Relaxed point defects in SiNi3 (Pm-3m)

Each is one defect in a periodic cell, named by the atoms that it adds and removes. Nearby atoms may have rearranged, and its site needn't be the most stable one. Unless it was free, the lattice is the bulk crystal's, which may come from another functional.

One Ni vacancy (Ni47Si16), relaxed in r2SCAN:
63
Lattice="-6.929 -6.929 0 0 6.929 6.929 -6.929 0 -6.929" pbc="T T T"
Ni -10.436 -5.197 -5.197
Ni -8.674 -3.47 -5.197
Ni -8.598 0.018 -5.197
Ni -5.26 0.018 -5.197
Ni -8.674 -5.197 -3.47
Si -10.409 -3.471 -3.471
Ni -12.123 -1.733 -3.467
Ni -8.664 -1.731 -3.467
Si -6.929 0 -3.464
Si -3.48 0.007 -3.471
Ni -8.598 1.732 -3.482
Ni -5.26 1.732 -3.482
Ni -12.123 -3.467 -1.733
Ni -8.664 -3.467 -1.731
Ni -10.393 -1.732 -1.732
Ni -6.929 -1.732 -1.732
Ni -3.464 -1.732 -1.732
Ni -12.123 0.003 -1.731
Ni -8.664 0.003 -1.733
Ni -5.194 0.003 -1.733
Ni -1.735 0.003 -1.731
Ni -6.929 1.732 -1.72
Ni -3.464 1.732 -1.732
Ni -8.598 -5.197 0.018
Ni -5.26 -5.197 0.018
Si -6.929 -3.464 0
Si -3.48 -3.471 0.007
Ni -12.123 -1.731 0.003
Ni -8.664 -1.733 0.003
Ni -5.194 -1.733 0.003
Ni -1.735 -1.731 0.003
Si -10.409 0.007 0.007
Si -6.929 0.002 0.002
Si -3.449 0.007 0.007
Si 0 0 0
Ni -8.674 1.732 0.005
Ni -5.184 1.732 0.005
Si -6.929 3.462 0.002
Si -3.449 3.458 0.007
Ni -8.598 -3.482 1.732
Ni -5.26 -3.482 1.732
Ni -6.929 -1.72 1.732
Ni -3.464 -1.732 1.732
Ni -8.674 0.005 1.732
Ni -5.184 0.005 1.732
Ni -6.929 1.732 1.732
Ni -3.422 1.732 1.732
Ni -5.184 3.459 1.732
Ni -6.929 5.184 1.732
Ni -3.464 5.197 1.732
Si -6.929 0.002 3.462
Si -3.449 0.007 3.458
Ni -5.184 1.732 3.459
Si -6.929 3.462 3.462
Si -3.449 3.458 3.458
Si 0 3.465 3.465
Ni -5.194 5.198 3.462
Ni -1.735 5.196 3.462
Ni -6.929 1.732 5.184
Ni -3.464 1.732 5.197
Ni -5.194 3.462 5.198
Ni -1.735 3.462 5.196
Ni 0 5.197 5.197

One Si vacancy (Ni48Si15, net moment 5.9 μB), relaxed in r2SCAN:
63
Lattice="-6.929 -6.929 0 0 6.929 6.929 -6.929 0 -6.929" pbc="T T T"
Ni -10.395 -5.197 -5.197
Ni -12.126 -3.466 -5.197
Ni -8.661 -3.463 -5.197
Ni -10.392 -1.732 -5.197
Ni -6.929 -1.727 -5.202
Ni -5.202 0 -5.202
Ni -12.126 -5.197 -3.466
Ni -8.661 -5.197 -3.463
Si -10.393 -3.464 -3.464
Si -6.929 -3.464 -3.464
Ni -12.126 -1.732 -3.463
Ni -8.661 -1.732 -3.466
Si -6.929 0 -3.507
Si -3.464 0 -3.464
Ni -10.392 -5.197 -1.732
Ni -6.929 -5.202 -1.727
Ni -12.126 -3.463 -1.732
Ni -8.661 -3.466 -1.732
Ni -10.395 -1.732 -1.732
Ni -6.929 -1.734 -1.734
Ni -8.663 0 -1.734
Ni -5.195 0 -1.734
Ni -1.727 0 -1.727
Ni -6.929 1.734 -1.734
Ni -5.202 -5.202 0
Si -6.929 -3.507 0
Si -3.464 -3.464 0
Ni -8.663 -1.734 0
Ni -5.195 -1.734 0
Ni -1.727 -1.727 0
Si -10.436 0 0
Si -6.929 0 0
Si -3.422 0 0
Ni -8.663 1.734 0
Ni -5.195 1.734 0
Ni -1.727 1.727 0
Si -6.929 3.507 0
Si -3.464 3.464 0
Ni -5.202 5.202 0
Ni -6.929 -1.734 1.734
Ni -8.663 0 1.734
Ni -5.195 0 1.734
Ni -1.727 0 1.727
Ni -6.929 1.734 1.734
Ni -3.463 1.732 1.732
Ni 0 1.727 1.727
Ni -5.197 3.466 1.732
Ni -1.732 3.463 1.732
Ni -3.466 5.197 1.732
Si -6.929 0 3.507
Si -3.464 0 3.464
Ni -5.197 1.732 3.466
Ni -1.732 1.732 3.463
Si -3.464 3.464 3.464
Si 0 3.464 3.464
Ni -5.197 5.197 3.463
Ni -1.732 5.197 3.466
Ni -5.202 0 5.202
Ni -3.466 1.732 5.197
Ni -5.197 3.463 5.197
Ni -1.732 3.466 5.197
Ni -3.463 5.197 5.197
Ni 0 5.202 5.202
